Relaxed structures: R-3c AlF3(10-11) on Pnma LaBO3(100)

2 cells of AlF3(10-11) on 1 of LaBO3(100), with [01-1-1] along [010]; the film is strained by +3.3% and −3.2% in the plane and +0.1% along its normal. The learned potential PET-MAD placed the film on the substrate, for up to three pairs of terminations. DFT then relaxed up to 6 Å on each side of the interface, with the rest of the substrate held and the rest of the film rigid, and the same atoms of each slab alone.

The interface (20 Al, 14 B, 60 F, 14 La and 42 O atoms), relaxed in r2SCAN+rVV10:
150
Lattice="5.1083 0 0 0 8.2355 0 0 0 53.76" pbc="T T F"
B 1.278 2.047 6.736
O 1.281 0.693 6.765
O 0.103 2.777 6.854
O 2.453 2.778 6.862
La 3.827 0.894 7.57
La 1.278 4.703 7.728
O 3.832 4.757 8.534
B 3.833 6.138 8.528
O 2.645 6.813 8.463
O 5.024 6.809 8.466
O 0.087 1.466 9.592
O 2.465 1.466 9.597
B 1.276 2.144 9.564
O 1.278 3.523 9.695
La 1.278 7.559 10.403
La 3.831 3.436 10.573
O 2.646 5.583 11.437
O 5.015 5.58 11.437
O 3.833 7.643 11.373
B 3.831 6.281 11.459
B 1.277 1.966 12.444
O 1.277 0.598 12.529
O 0.091 2.663 12.467
O 2.463 2.663 12.467
La 3.831 0.696 13.447
La 1.277 4.814 13.368
O 3.831 4.716 14.287
O 2.645 6.781 14.348
O 5.018 6.781 14.348
B 3.831 6.084 14.372
B 1.277 2.151 15.347
O 0.091 1.454 15.37
O 2.463 1.454 15.37
O 1.277 3.519 15.432
La 1.277 7.539 16.271
La 3.831 3.421 16.351
O 3.831 7.637 17.19
O 2.645 5.572 17.252
O 5.018 5.572 17.252
B 3.831 6.269 17.275
O 1.277 0.598 18.335
B 1.277 1.966 18.25
O 0.091 2.663 18.273
O 2.463 2.663 18.273
La 1.277 4.814 19.174
La 3.831 0.696 19.253
O 3.831 4.716 20.093
B 3.831 6.084 20.178
O 2.645 6.781 20.154
O 5.018 6.781 20.154
O 0.088 1.426 21.192
O 2.457 1.419 21.19
B 1.275 2.118 21.155
O 1.279 3.486 21.21
La 3.829 3.419 22.131
La 1.277 7.504 22.109
O 5.01 5.546 23.072
O 2.618 5.568 23.07
O 3.838 7.607 23.144
B 3.82 6.23 23.163
B 1.31 1.926 24.037
O 0.123 2.623 24.01
O 2.484 2.63 24.008
O 1.304 0.571 24.213
La 1.235 4.681 25.011
La 3.893 0.75 25.091
O 3.757 5.007 25.662
B 3.813 6.245 26.185
O 5.045 6.945 26.256
O 2.672 7.018 26.436
F 2.623 2.144 26.656
F 4.978 2.441 26.737
F 1.237 4.976 27.341
Al 1.242 6.756 27.618
Al 3.7 2.722 27.898
F 1.231 0.248 28.268
F 3.791 4.378 28.34
F 4.932 6.543 28.831
F 2.273 2.477 28.962
F 2.395 6.386 29.035
F 4.756 2.038 29.144
Al 1.209 1.29 29.76
Al 3.793 5.525 29.753
F 2.705 0.495 30.386
F 0.12 4.621 30.395
F 0.161 0.216 30.71
F 2.679 4.427 30.67
F 1.171 2.437 31.173
F 3.759 6.573 31.195
Al 3.8 0.029 31.748
Al 1.243 4.143 31.727
F 3.851 1.728 32.293
F 1.29 5.843 32.3
F 4.876 3.947 32.765
F 2.321 8.064 32.765
F 2.334 3.651 33.09
F 4.888 7.769 33.09
Al 3.852 2.833 33.712
Al 1.298 6.951 33.712
F 0.26 2.016 34.332
F 2.814 6.134 34.332
F 2.825 1.72 34.657
F 0.27 5.838 34.657
F 3.857 3.927 35.121
F 1.303 8.044 35.121
Al 1.362 1.496 35.684
Al 3.917 5.613 35.684
F 1.422 3.183 36.247
F 3.976 7.301 36.247
F 5.007 1.272 36.71
F 2.453 5.39 36.71
F 2.466 0.976 37.035
F 5.02 5.094 37.035
Al 3.983 0.158 37.657
Al 1.429 4.276 37.657
F 2.946 3.459 38.277
F 0.391 7.577 38.277
F 0.402 3.163 38.602
F 2.956 7.281 38.602
F 3.989 1.252 39.066
F 1.435 5.37 39.066
Al 4.048 2.939 39.629
Al 1.494 7.057 39.629
F 1.554 0.508 40.192
F 4.108 4.626 40.192
F 2.584 2.715 40.655
F 0.03 6.833 40.655
F 0.043 2.419 40.98
F 2.597 6.537 40.98
Al 1.53 1.656 41.615
Al 4.112 5.709 41.612
F 3.052 0.825 42.126
F 0.464 4.985 42.495
F 0.522 0.493 42.588
F 3.022 4.653 42.555
F 3.954 6.862 42.937
F 1.575 2.764 43.056
Al 4.055 0.27 43.455
Al 1.747 4.502 43.802
F 4.228 1.948 43.992
F 2.563 0.263 44.48
F 1.692 6.164 44.51
F 3.047 3.893 44.928
F 4.843 7.76 44.898
F 0.499 4.027 45.024
Al 4.486 2.792 45.51
Al 1.318 7.961 45.541
F 0.776 1.501 45.779
F 3.837 2.541 46.999
F 1.702 7.396 47.023

The strained slab of R-3c AlF3(10-11) alone (20 Al and 60 F atoms), relaxed in r2SCAN+rVV10:
80
Lattice="5.1083 0 0 0 8.2355 0 0 0 34.56" pbc="T T F"
F 1.378 6.444 6.948
F 4.34 2.857 7.007
F 3.529 0.701 8.268
Al 3.71 2.385 8.451
Al 1.172 6.916 8.475
F 1.079 0.308 8.945
F 3.713 4.233 8.984
F 4.822 6.433 9.262
F 2.146 2.491 9.36
F 2.312 6.256 9.588
F 4.82 2.227 9.837
Al 3.771 5.377 10.296
Al 1.19 1.397 10.382
F 2.666 0.55 10.989
F 0.164 4.661 10.991
F 0.151 0.25 11.299
F 2.691 4.394 11.314
F 3.74 6.59 11.662
F 1.206 2.462 11.815
Al 3.79 0.026 12.318
Al 1.241 4.158 12.349
F 3.85 1.724 12.896
F 1.293 5.856 12.897
F 4.871 3.946 13.363
F 2.317 8.063 13.363
F 2.329 3.65 13.689
F 4.884 7.768 13.689
Al 3.847 2.832 14.31
Al 1.293 6.95 14.31
F 0.255 2.015 14.93
F 2.809 6.133 14.93
F 2.82 1.719 15.255
F 0.266 5.837 15.255
F 3.853 3.926 15.719
F 1.299 8.043 15.719
Al 1.357 1.495 16.282
Al 3.912 5.612 16.282
F 1.417 3.182 16.845
F 3.972 7.3 16.845
F 5.002 1.271 17.308
F 2.448 5.389 17.308
F 2.461 0.975 17.634
F 5.015 5.093 17.634
Al 3.978 0.158 18.255
Al 1.424 4.275 18.255
F 2.941 3.458 18.875
F 0.387 7.576 18.875
F 0.397 3.162 19.2
F 2.951 7.28 19.2
F 3.984 1.251 19.665
F 1.43 5.369 19.665
Al 4.043 2.938 20.227
Al 1.489 7.056 20.227
F 1.549 0.507 20.79
F 4.103 4.625 20.79
F 2.579 2.714 21.253
F 0.025 6.832 21.253
F 0.038 2.418 21.579
F 2.592 6.536 21.579
Al 1.526 1.655 22.213
Al 4.108 5.708 22.21
F 3.048 0.824 22.724
F 0.459 4.984 23.093
F 0.517 0.492 23.187
F 3.017 4.652 23.153
F 3.95 6.862 23.536
F 1.57 2.763 23.654
Al 4.05 0.27 24.054
Al 1.742 4.501 24.401
F 4.223 1.947 24.591
F 2.558 0.262 25.078
F 1.687 6.163 25.108
F 3.043 3.892 25.527
F 4.838 7.759 25.497
F 0.494 4.026 25.623
Al 4.481 2.791 26.108
Al 1.313 7.96 26.139
F 0.771 1.5 26.377
F 3.832 2.54 27.598
F 1.697 7.396 27.621
